Relaxed structures: I41/amd Sn(100) on Pm-3m MgAu(110)

5 cells of Sn(100) on 6 of MgAu(110), with [010] along [1-11]; the film is strained by +0.1% and −3.5% in the plane and +1.6% along its normal. The learned potential PET-MAD placed the film on the substrate, for up to three pairs of terminations. DFT then relaxed up to 6 Å on each side of the interface, with the rest of the substrate held and the rest of the film rigid, and the same atoms of each slab alone.

The interface (Au30Mg30Sn40), relaxed in r2SCAN+rVV10:
100
Lattice="3.2533 4.6009 0 -13.0132 9.2018 0 0 0 34.56" pbc="T T F"
Mg -0.001 0 6.849
Mg -6.507 4.601 6.849
Mg -3.254 4.601 6.849
Mg -0.001 4.601 6.849
Mg -9.76 9.202 6.849
Mg -6.507 9.202 6.849
Au -1.626 2.298 7.012
Au -8.133 6.899 7.012
Au -4.88 6.899 7.012
Au -1.626 6.899 7.012
Au -11.386 11.5 7.012
Au -8.133 11.5 7.012
Mg -0.002 2.301 9.208
Au -4.883 4.6 9.205
Au -1.63 4.6 9.205
Au 1.623 4.6 9.205
Mg -6.508 6.902 9.208
Mg -3.255 6.902 9.208
Mg -0.002 6.902 9.208
Au -11.39 9.201 9.205
Au -8.136 9.201 9.205
Au -4.883 9.201 9.205
Mg -9.762 11.503 9.208
Mg -6.508 11.503 9.208
Mg 0 0 11.5
Au -1.627 2.3 11.5
Au 1.627 2.3 11.5
Mg -6.507 4.601 11.5
Mg -3.253 4.601 11.5
Mg 0 4.601 11.5
Au -8.133 6.901 11.5
Au -4.88 6.901 11.5
Au -1.627 6.901 11.5
Mg -9.76 9.202 11.5
Mg -6.507 9.202 11.5
Au -8.133 11.502 11.5
Mg -9.762 11.508 13.747
Mg -6.513 11.503 13.741
Mg 0.036 2.319 13.787
Au -4.905 4.565 13.837
Au 1.654 4.638 13.833
Mg -6.494 6.899 13.756
Mg -3.29 6.882 13.799
Mg -0.005 6.898 13.793
Au -8.135 9.196 13.792
Au -1.629 4.595 13.861
Au -11.382 9.199 13.883
Au -4.883 9.218 13.865
Au -1.57 2.321 16.015
Au -8.149 6.921 15.955
Au -1.677 6.874 16.029
Au -8.132 11.478 15.962
Au -11.275 11.576 16.027
Mg -3.288 4.588 16.126
Mg 0.04 4.609 16.123
Au -4.991 6.828 16.06
Mg -9.732 9.191 16.143
Mg -6.541 9.21 16.127
Mg -3.336 9.139 16.161
Mg -12.935 9.263 16.18
Sn -0.586 1.941 18.695
Sn -2.821 7.192 18.669
Sn -8.268 7.526 18.727
Sn -8.133 10.798 18.73
Sn 2.186 3.35 18.774
Sn -5.59 5.781 18.797
Sn -5.436 9.021 18.893
Sn -10.975 9.3 18.877
Sn -3.058 3.788 18.967
Sn -0.349 5.332 18.965
Sn -0.675 2.069 21.781
Sn -5.848 5.796 21.792
Sn -2.726 7.05 21.774
Sn -8.466 7.633 21.779
Sn -5.315 8.875 21.807
Sn -11.094 9.449 21.798
Sn -7.945 10.69 21.778
Sn -10.561 12.529 21.783
Sn -3.273 3.975 21.854
Sn -0.127 5.142 21.851
Sn -0.425 1.934 24.799
Sn 2.23 3.505 24.796
Sn -3.028 3.774 24.799
Sn -0.372 5.345 24.796
Sn -5.63 5.615 24.799
Sn -2.975 7.186 24.796
Sn -8.233 7.455 24.799
Sn -5.578 9.026 24.796
Sn -10.836 9.295 24.799
Sn -8.18 10.866 24.796
Sn -0.671 2.108 27.772
Sn -3.274 3.948 27.772
Sn -0.12 5.169 27.766
Sn -5.877 5.788 27.772
Sn -2.723 7.009 27.766
Sn -8.479 7.629 27.772
Sn -5.326 8.85 27.766
Sn -11.082 9.469 27.772
Sn -7.928 10.69 27.766
Sn -10.531 12.53 27.766

The strained slab of I41/amd Sn(100) alone (Sn40), relaxed in r2SCAN+rVV10:
40
Lattice="3.2533 4.6009 0 -13.0132 9.2018 0 0 0 22.4" pbc="T T F"
Sn -0.546 2.017 6.784
Sn 2.357 3.413 6.779
Sn -3.149 3.857 6.782
Sn -0.246 5.254 6.779
Sn -5.751 5.697 6.783
Sn -2.848 7.094 6.78
Sn -8.354 7.538 6.784
Sn -5.451 8.934 6.779
Sn -10.957 9.378 6.783
Sn -8.054 10.775 6.78
Sn -0.594 2.05 9.707
Sn -3.197 3.89 9.706
Sn -0.199 5.221 9.703
Sn -5.8 5.73 9.706
Sn -2.802 7.061 9.704
Sn -8.402 7.571 9.706
Sn -5.404 8.902 9.703
Sn -11.005 9.411 9.706
Sn -8.007 10.742 9.703
Sn -10.61 12.583 9.703
Sn -0.422 1.931 12.688
Sn 2.233 3.501 12.684
Sn -3.025 3.771 12.688
Sn -0.369 5.342 12.684
Sn -5.627 5.611 12.688
Sn -2.972 7.182 12.684
Sn -8.23 7.452 12.688
Sn -5.575 9.022 12.684
Sn -10.833 9.292 12.688
Sn -8.177 10.863 12.684
Sn -0.668 2.104 15.66
Sn -3.271 3.944 15.66
Sn -0.117 5.165 15.654
Sn -5.874 5.785 15.66
Sn -2.72 7.006 15.654
Sn -8.476 7.625 15.66
Sn -5.323 8.846 15.654
Sn -11.079 9.466 15.66
Sn -7.925 10.686 15.654
Sn -10.528 12.527 15.654
